Relaxed structures: P6/mmm YSi2(10-10) on Fddd Sc2Te3(001)

6 cells of YSi2(10-10) on 2 of Sc2Te3(001), with [1-210] along [100]; the film is strained by +1.6% and −2.0% in the plane and −0.2% along its normal. The learned potential PET-MAD placed the film on the substrate, for up to three pairs of terminations. DFT then relaxed up to 6 Å on each side of the interface, with the rest of the substrate held and the rest of the film rigid, and the same atoms of each slab alone.

The interface (32 Sc, 48 Si, 48 Te and 24 Y atoms), relaxed in r2SCAN+rVV10:
152
Lattice="-4.7678 6.7459 0 -9.5447 -6.7459 0 0 0 51.2" pbc="T T F"
Te -9.681 -1.777 6.872
Te -2.524 -1.777 6.872
Te -11.783 1.778 6.876
Te -4.627 1.778 6.876
Sc -11.927 -3.367 7.421
Sc -4.771 -3.367 7.421
Sc -8.351 -3.371 8.919
Sc -10.735 0.004 8.919
Sc -3.579 0.004 8.919
Sc -5.963 3.374 8.919
Te -13.184 -1.579 9.127
Te -6.028 -1.579 9.127
Te -8.289 1.582 9.126
Te -1.132 1.582 9.126
Te -7.147 -5.038 11.043
Te -9.549 -1.707 11.043
Te -4.759 1.708 11.043
Te -7.16 5.039 11.043
Sc -11.928 -3.37 11.113
Sc -4.771 -3.37 11.113
Sc -8.351 -3.373 13.149
Te -5.963 -1.687 13.121
Te -8.349 1.687 13.121
Te -1.193 1.687 13.121
Sc -5.962 3.373 13.149
Te -3.575 5.059 13.121
Sc -4.772 -3.373 15.168
Te -9.56 -1.661 15.178
Te -2.404 -1.661 15.178
Sc -7.156 0 15.187
Sc 0 0 15.187
Te -11.909 1.661 15.178
Te -4.752 1.661 15.178
Sc -2.384 3.373 15.168
Sc -8.351 -3.373 17.207
Te -5.965 -1.685 17.235
Te -8.348 1.685 17.235
Te -1.192 1.685 17.235
Sc -5.962 3.373 17.207
Te -3.576 5.061 17.235
Te -7.159 -5.058 19.302
Te -9.542 -1.688 19.302
Sc -7.156 0 19.33
Sc 0 0 19.33
Te -4.771 1.688 19.302
Te -7.154 5.058 19.302
Sc -8.351 -3.373 21.35
Sc -5.962 3.373 21.35
Te -5.947 -1.711 21.359
Sc -10.734 0 21.369
Sc -3.578 0 21.369
Te -8.366 1.711 21.359
Te -1.21 1.712 21.359
Te -3.558 5.034 21.359
Te -9.543 -1.686 23.416
Te -2.387 -1.686 23.416
Sc -7.156 0 23.388
Sc 0 0 23.388
Te -11.925 1.686 23.416
Te -4.769 1.686 23.416
Te -5.951 -1.701 25.426
Te -8.37 1.687 25.43
Te -10.74 -5.05 25.456
Te -13.105 -1.685 25.462
Sc -10.732 -0.017 25.529
Sc -3.57 0.005 25.486
Sc -7.141 0.007 27.447
Sc -4.76 -3.361 27.458
Te -9.491 -1.785 27.529
Sc -0.008 0.004 27.483
Te -4.795 1.734 27.5
Sc -2.404 3.36 27.527
Te -7.134 5.034 27.529
Te -11.872 1.634 27.672
Te -5.897 -1.631 29.49
Sc -3.575 0.031 29.488
Te -8.254 1.744 29.46
Te -3.67 5.005 29.517
Sc -10.618 -0.201 29.643
Te -1.226 1.662 29.56
Si -7.515 -5.294 31.151
Si -2.41 -1.588 31.548
Si -4.845 1.748 31.556
Si -5.67 -3.935 31.655
Si -11.104 -2.594 31.698
Si -8.058 -0.449 31.688
Y -5.228 -1.072 32.627
Y -2.057 1.288 32.649
Y -7.613 2.371 32.612
Y -4.396 4.527 32.623
Y -8.393 -3.147 32.881
Si -8.716 -6.045 33.104
Y -10.632 0.037 33.07
Si -2.405 -1.542 33.823
Si -4.802 1.76 33.853
Si -5.605 -3.829 33.964
Si -11.189 -2.711 33.975
Si -7.891 -0.383 33.968
Si -9.923 -4.512 35.027
Si -12.483 -0.947 35.049
Si -3.608 0.088 35.034
Si -6.016 3.487 35.006
Si -6.763 -2.126 35.08
Si -9.1 1.298 35.101
Y -4.001 -2.683 36.241
Y -7.187 -4.96 36.265
Y -9.582 -1.581 36.289
Y -0.852 -0.474 36.27
Y -6.369 0.681 36.268
Y -3.22 2.909 36.274
Si -9.968 -4.39 37.364
Si -6.787 -2.141 37.364
Si -12.352 -1.017 37.364
Si -3.605 0.108 37.364
Si -9.17 1.232 37.364
Si -5.989 3.48 37.364
Si -8.776 -6.076 38.522
Si -5.595 -3.827 38.522
Si -11.16 -2.703 38.522
Si -2.413 -1.579 38.522
Si -7.979 -0.454 38.522
Si -4.797 1.794 38.522
Y -8.377 -3.265 39.643
Y -5.196 -1.017 39.643
Y -10.761 0.108 39.643
Y -2.014 1.232 39.643
Y -7.579 2.356 39.643
Y -4.398 4.605 39.643
Si -8.774 -6.075 40.846
Si -5.593 -3.826 40.846
Si -11.158 -2.702 40.846
Si -2.411 -1.577 40.846
Si -7.976 -0.453 40.846
Si -4.795 1.796 40.846
Si -9.963 -4.386 42.029
Si -6.781 -2.137 42.029
Si -12.346 -1.013 42.029
Si -3.599 0.112 42.029
Si -9.165 1.236 42.029
Si -5.983 3.484 42.029
Y -7.185 -4.946 43.236
Y -4.003 -2.697 43.236
Y -9.569 -1.573 43.236
Y -0.822 -0.449 43.236
Y -6.387 0.676 43.236
Y -3.206 2.924 43.236
Si -9.971 -4.384 44.31
Si -6.789 -2.135 44.31
Si -12.355 -1.011 44.31
Si -3.608 0.114 44.31
Si -9.173 1.238 44.31
Si -5.992 3.487 44.31

The strained slab of P6/mmm YSi2(10-10) alone (48 Si and 24 Y atoms), relaxed in r2SCAN+rVV10:
72
Lattice="-4.7678 6.7459 0 -9.5447 -6.7459 0 0 0 25.92" pbc="T T F"
Si -8.755 -6.079 6.668
Si -5.574 -3.83 6.668
Si -11.139 -2.706 6.668
Si -2.392 -1.582 6.668
Si -7.957 -0.458 6.668
Si -4.776 1.791 6.668
Y -8.356 -3.268 7.77
Y -5.175 -1.02 7.77
Y -10.74 0.104 7.77
Y -1.993 1.229 7.77
Y -7.559 2.353 7.77
Y -4.377 4.602 7.77
Si -8.754 -6.079 8.939
Si -5.573 -3.831 8.939
Si -11.139 -2.706 8.939
Si -2.392 -1.582 8.939
Si -7.957 -0.458 8.939
Si -4.775 1.791 8.939
Si -9.947 -4.393 10.088
Si -6.765 -2.145 10.088
Si -12.331 -1.02 10.088
Si -3.584 0.104 10.088
Si -9.149 1.228 10.088
Si -5.968 3.477 10.088
Y -7.164 -4.955 11.282
Y -3.983 -2.707 11.282
Y -9.548 -1.582 11.282
Y -0.801 -0.458 11.282
Y -6.367 0.666 11.282
Y -3.185 2.915 11.282
Si -9.947 -4.394 12.382
Si -6.765 -2.145 12.382
Si -12.331 -1.021 12.382
Si -3.584 0.104 12.382
Si -9.149 1.228 12.382
Si -5.967 3.477 12.382
Si -8.755 -6.08 13.54
Si -5.573 -3.831 13.54
Si -11.139 -2.707 13.54
Si -2.392 -1.583 13.54
Si -7.957 -0.458 13.54
Si -4.776 1.79 13.54
Y -8.356 -3.269 14.661
Y -5.174 -1.021 14.661
Y -10.74 0.104 14.661
Y -1.993 1.228 14.661
Y -7.558 2.352 14.661
Y -4.377 4.601 14.661
Si -8.753 -6.079 15.865
Si -5.571 -3.83 15.865
Si -11.137 -2.706 15.865
Si -2.39 -1.581 15.865
Si -7.955 -0.457 15.865
Si -4.774 1.792 15.865
Si -9.941 -4.39 17.047
Si -6.76 -2.141 17.047
Si -12.325 -1.017 17.047
Si -3.578 0.108 17.047
Si -9.143 1.232 17.047
Si -5.962 3.481 17.047
Y -7.164 -4.95 18.254
Y -3.982 -2.701 18.254
Y -9.548 -1.577 18.254
Y -0.8 -0.453 18.254
Y -6.366 0.672 18.254
Y -3.184 2.92 18.254
Si -9.95 -4.388 19.328
Si -6.768 -2.139 19.328
Si -12.334 -1.015 19.328
Si -3.587 0.11 19.328
Si -9.152 1.234 19.328
Si -5.971 3.483 19.328
